Relaxed crystal structures

NbSeF2 (P4/mmm), relaxed in r2SCAN+rVV10:
{"group": "P4/mmm", "cell": {"a": 4.077, "c": 4.959}, "sites": [["Nb", "1a", 0, 0, 0], ["Se", "1b", 0, 0, 0.5], ["F", "2f", 0, 0.5, 0]]}

NbSeF2 (P4/mmm), relaxed in r2SCAN+rVV10:
{"group": "P4/mmm", "cell": {"a": 8.871, "c": 4.01}, "sites": [["Nb", "4l", 0.3357, 0, 0], ["Se", "4n", 0.2235, 0.5, 0], ["F", "4j", 0.1482, 0.1482, 0], ["F", "4m", 0.3029, 0, 0.5]]}

NbSeF2 (R32), relaxed in r2SCAN+rVV10:
{"group": "R32", "cell": {"a": 5.957, "c": 46.726}, "sites": [["Nb", "3a", 0, 0, 0], ["Nb", "6c", 0, 0, 0.3825], ["Nb", "9e", 0.6648, 0, 0.5], ["Se", "6c", 0, 0, 0.1303], ["Se", "6c", 0, 0, 0.2027], ["Se", "6c", 0, 0, 0.4644], ["F", "18f", 0.0201, 0.5108, 0.0683], ["F", "18f", 0.0255, 0.5125, 0.311]]}

NbSeF2 (P-1), relaxed in r2SCAN+rVV10:
{"group": "P-1", "cell": {"a": 5.969, "b": 9.099, "c": 29.931, "alpha": 90.63, "beta": 92.94, "gamma": 70.84}, "sites": [["Nb", "2i", 0.5893, 0.8215, 0], ["Nb", "2i", 0.0126, -0.0025, 0.1138], ["Nb", "2i", 0.8234, 0.3978, 0.1097], ["Nb", "2i", 0.623, 0.7977, 0.1114], ["Nb", "2i", 0.4231, 0.1974, 0.1114], ["Nb", "2i", 0.2237, 0.5975, 0.1097], ["Se", "2i", 0.3221, -0.0013, 0.0565], ["Se", "2i", 0.1422, 0.398, 0.0531], ["Se", "2i", 0.9423, 0.8027, 0.0552], ["Se", "2i", 0.7462, 0.1949, 0.0551], ["Se", "2i", 0.5412, 0.5997, 0.0531], ["Se", "2i", 0.3712, -0.0037, 0.168], ["Se", "2i", 0.1681, 0.3973, 0.1656], ["Se", "2i", 0.9707, 0.7916, 0.1679], ["Se", "2i", 0.766, 0.2011, 0.1678], ["Se", "2i", 0.5691, 0.5955, 0.1656], ["Nb", "2i", 0.5989, 0.3349, 0.5644], ["Nb", "2i", 0.2706, -0.0069, 0.5674], ["Nb", "2i", 0.4594, 0.6771, 0.6958], ["Nb", "2i", 0.1199, 0.3562, 0.6924], ["F", "2i", 0.4368, 0.1653, 0.568], ["F", "2i", 0.9321, 0.1647, 0.5681], ["F", "2i", 0.3015, 0.4796, 0.5603], ["F", "2i", 0.7502, 0.4791, 0.5602], ["F", "2i", 0.5716, 0.8551, 0.5674], ["F", "2i", 0.1092, 0.8543, 0.5675], ["F", "2i", 0.6285, 0.3074, 0.6262], ["F", "2i", 0.6113, 0.2787, 0.5041], ["F", "2i", 0.227, 0.0487, 0.5073], ["F", "2i", 0.265, 0.0359, 0.6285], ["F", "2i", 0.2802, 0.5226, 0.6781], ["F", "2i", 0.7873, 0.5232, 0.6787], ["F", "2i", 0.1694, 0.8133, 0.7097], ["F", "2i", 0.6179, 0.8129, 0.7119], ["F", "2i", 0.4181, 0.2198, 0.7053], ["F", "2i", 0.9642, 0.22, 0.705], ["F", "2i", 0.5349, 0.5515, 0.7464], ["F", "2i", 0.4355, 0.7031, 0.634], ["F", "2i", 0.1074, 0.3506, 0.6303], ["F", "2i", 0.0824, 0.4645, 0.7459]]}

NbSeF2 (P4/nmm), relaxed in r2SCAN+rVV10:
{"group": "P4/nmm", "origin": 1, "cell": {"a": 8.913, "c": 7.939}, "sites": [["Nb", "8i", 0, 0.168, 0.1986], ["Se", "8i", 0, 0.222, 0.8541], ["F", "8i", 0, 0.2007, 0.4277], ["F", "8j", 0.1511, 0.6511, 0.1808]]}

NbSeF2 (Imma), relaxed in r2SCAN+rVV10:
{"group": "Imma", "cell": {"a": 8.042, "b": 12.467, "c": 12.334}, "sites": [["Nb", "16j", 0.2474, 0.0832, 0.0802], ["Se", "16j", 0.1984, 0.1086, 0.8849], ["F", "8g", 0.25, 0.1058, 0.25], ["F", "8h", 0, 0.0815, 0.4111], ["F", "8h", 0, 0.116, 0.1052], ["F", "8i", 0.2131, 0.25, 0.4065]]}

NbSeF2 (Immm), relaxed in r2SCAN+rVV10:
{"group": "Immm", "cell": {"a": 4.021, "b": 6.337, "c": 11.644}, "sites": [["Nb", "4g", 0, 0.2263, 0], ["Se", "4i", 0, 0, 0.1719], ["F", "4j", 0.5, 0, 0.3947], ["F", "4h", 0, 0.2279, 0.5]]}

NbSeF2 (P-1), relaxed in r2SCAN+rVV10:
{"group": "P-1", "cell": {"a": 5.949, "b": 9.127, "c": 28.732, "alpha": 95.45, "beta": 91.24, "gamma": 70.96}, "sites": [["Nb", "2i", 0.5902, 0.8197, 0], ["Nb", "2i", 0.9757, 0.0368, 0.1186], ["Nb", "2i", 0.7889, 0.4364, 0.115], ["Nb", "2i", 0.588, 0.8355, 0.1165], ["Nb", "2i", 0.3872, 0.2368, 0.1164], ["Nb", "2i", 0.1893, 0.635, 0.115], ["Se", "2i", 0.3059, 0.0183, 0.0588], ["Se", "2i", 0.1253, 0.417, 0.0558], ["Se", "2i", 0.9262, 0.821, 0.0576], ["Se", "2i", 0.7293, 0.2148, 0.0576], ["Se", "2i", 0.525, 0.6177, 0.0558], ["Se", "2i", 0.3176, 0.0541, 0.1743], ["Se", "2i", 0.116, 0.4553, 0.174], ["Se", "2i", 0.918, 0.8497, 0.1753], ["Se", "2i", 0.7133, 0.2591, 0.1752], ["Se", "2i", 0.5173, 0.6527, 0.174], ["Nb", "2i", 0.1996, 0.8809, 0.6906], ["Nb", "2i", 0.7557, 0.7479, 0.5941], ["Nb", "2i", 0.0343, 0.1892, 0.5575], ["Nb", "2i", 0.4772, 0.3234, 0.6544], ["F", "2i", 0.4624, 0.8353, 0.6406], ["F", "2i", 0.9776, 0.834, 0.64], ["F", "2i", 0.4141, 0.9168, 0.7332], ["F", "2i", 0.9548, 0.9157, 0.7323], ["F", "2i", 0.5547, 0.6815, 0.5554], ["F", "2i", 0.0152, 0.6806, 0.555], ["F", "2i", 0.0989, 0.0819, 0.672], ["F", "2i", 0.3108, 0.6642, 0.6919], ["F", "2i", 0.6538, 0.9545, 0.5814], ["F", "2i", 0.8365, 0.5992, 0.6368], ["F", "2i", 0.2594, 0.2368, 0.6077], ["F", "2i", 0.7715, 0.2357, 0.6075], ["F", "2i", 0.822, 0.1501, 0.5148], ["F", "2i", 0.2771, 0.155, 0.515], ["F", "2i", 0.6791, 0.3878, 0.6936], ["F", "2i", 0.2198, 0.3884, 0.6937], ["F", "2i", 0.1368, 0.9915, 0.5781], ["F", "2i", 0.9237, 0.4056, 0.5565], ["F", "2i", 0.5815, 0.1173, 0.6679], ["F", "2i", 0.3982, 0.4731, 0.6119]]}

NbSeF2 (P-1), relaxed in r2SCAN+rVV10:
{"group": "P-1", "cell": {"a": 6.154, "b": 9.346, "c": 27.145, "alpha": 91.36, "beta": 96.09, "gamma": 71.17}, "sites": [["Nb", "2i", 0.5725, 0.8356, 0.0008], ["Nb", "2i", 1.0293, -0.0329, 0.1231], ["Nb", "2i", 0.8804, 0.4252, 0.116], ["Nb", "2i", 0.7112, 0.7981, 0.1211], ["Nb", "2i", 0.4333, 0.2513, 0.1203], ["Nb", "2i", 0.2076, 0.5944, 0.1164], ["Se", "2i", 0.3452, 0.0035, 0.065], ["Se", "2i", 0.1544, 0.4041, 0.0493], ["Se", "2i", 0.9669, 0.801, 0.0513], ["Se", "2i", 0.7647, 0.2004, 0.061], ["Se", "2i", 0.5498, 0.6136, 0.0604], ["Se", "2i", 0.7203, 0.0144, 0.1803], ["Se", "2i", 0.5515, 0.4216, 0.1788], ["Se", "2i", 0.3587, 0.7934, 0.1747], ["Se", "2i", 0.1389, 0.1983, 0.1699], ["Se", "2i", 0.9479, 0.601, 0.1858], ["Nb", "2i", 0.2931, 0.7984, 0.6869], ["Nb", "2i", 0.7885, 0.7231, 0.5965], ["Nb", "2i", 0.0352, 0.1949, 0.5637], ["Nb", "2i", 0.5542, 0.2417, 0.6559], ["F", "2i", 0.4828, 0.823, 0.6317], ["F", "2i", 1.0193, 0.8271, 0.6337], ["F", "2i", 0.5545, 0.7688, 0.7301], ["F", "2i", 1.1049, 0.7729, 0.7317], ["F", "2i", 0.6101, 0.6273, 0.5603], ["F", "2i", 0.0427, 0.6284, 0.5643], ["F", "2i", 0.192, 0.0089, 0.6869], ["F", "2i", 0.3751, 0.5987, 0.6646], ["F", "2i", 0.6811, 0.9136, 0.5675], ["F", "2i", 0.8613, 0.6227, 0.6568], ["F", "2i", 0.3292, 0.1457, 0.6135], ["F", "2i", 0.8364, 0.1479, 0.6135], ["F", "2i", 0.778, 0.2472, 0.5189], ["F", "2i", 0.215, 0.2412, 0.5204], ["F", "2i", 0.7489, 0.3231, 0.6935], ["F", "2i", 0.3138, 0.3209, 0.6934], ["F", "2i", 0.129, 0.9869, 0.5556], ["F", "2i", 0.9652, 0.3756, 0.5991], ["F", "2i", 0.6653, 0.0457, 0.6812], ["F", "2i", 0.4681, 0.3673, 0.6007]]}

NbSeF2 (Cmmm), relaxed in r2SCAN+rVV10:
{"group": "Cmmm", "cell": {"a": 7.194, "b": 9.986, "c": 3.398}, "sites": [["Nb", "4i", 0, 0.1397, 0], ["Se", "4h", 0.2196, 0, 0.5], ["F", "4e", 0.25, 0.25, 0], ["F", "4j", 0, 0.2612, 0.5]]}

NbSeF2 (Cmmm), relaxed in r2SCAN:
{"group": "Cmmm", "cell": {"a": 7.235, "b": 10.029, "c": 3.412}, "sites": [["Nb", "4i", 0, 0.1394, 0], ["Se", "4h", 0.2179, 0, 0.5], ["F", "4e", 0.25, 0.25, 0], ["F", "4j", 0, 0.2598, 0.5]]}
